Relaxed surfaces of Ti2NbSb (P4/mmm)

Miller indices refer to the conventional cell with roughly a = 3.5 Å, c = 6.0 Å. A slab's termination, or an adsorbate's site, needn't be the most stable one. Unless it was free, the lattice is the bulk crystal's, which may come from another functional.

A (001) slab (6 Nb, 6 Sb and 12 Ti atoms, net moment 0.4 μB), relaxed in r2SCAN:
24
Lattice="4.9263 0 0 0 4.9263 0 0 0 32.6979" pbc="T T F"
Sb 2.463 0 7.458
Ti 0 0 8.827
Ti 2.463 2.463 8.827
Nb 2.463 0 10.402
Nb 0 2.463 10.367
Ti 0 0 11.804
Ti 2.463 2.463 11.804
Sb 2.463 0 13.355
Sb 0 2.463 13.352
Ti 0 0 14.9
Ti 2.463 2.463 14.9
Nb 0 2.463 16.346
Nb 2.463 0 16.352
Ti 0 0 17.798
Ti 2.463 2.463 17.798
Sb 2.463 0 19.346
Sb 0 2.463 19.343
Ti 0 0 20.894
Ti 2.463 2.463 20.894
Nb 2.463 0 22.331
Nb 0 2.463 22.296
Ti 0 0 23.871
Ti 2.463 2.463 23.871
Sb 0 2.463 25.239

A (001) slab (3 Nb, 3 Sb and 6 Ti atoms), relaxed in r2SCAN with the first 6 atoms held:
12
Lattice="3.4834 0 0 0 3.4834 0 0 0 31.1675" pbc="T T F"
Sb 1.742 1.742 11.832
Ti 0 0 13.363
Nb 1.742 1.742 14.819
Ti 0 0 16.275
Sb 1.742 1.742 17.805
Ti 0 0 19.335
Ti 0 0 7.442
Nb 1.742 1.742 8.824
Ti 0 0 10.29
Nb 1.742 1.742 20.778
Ti 0 0 22.28
Sb 1.742 1.742 23.742

A (110) slab (5 Nb, 5 Sb and 10 Ti atoms, net moment 3.8 μB), relaxed in r2SCAN:
20
Lattice="4.9263 0 0 0 5.9726 0 0 0 24.6325" pbc="T T F"
Sb 2.463 2.986 7.006
Nb 2.463 0 7.522
Ti 0 1.466 7.546
Ti 0 4.507 7.546
Ti 2.463 1.463 9.802
Ti 2.463 4.51 9.802
Nb 0 0 9.878
Sb 0 2.986 9.89
Nb 2.463 0 12.316
Ti 0 1.456 12.316
Sb 2.463 2.986 12.316
Ti 0 4.516 12.316
Sb 0 2.986 14.743
Nb 0 0 14.754
Ti 2.463 1.463 14.83
Ti 2.463 4.51 14.83
Nb 2.463 0 17.11
Ti 0 1.466 17.087
Ti 0 4.507 17.087
Sb 2.463 2.986 17.626
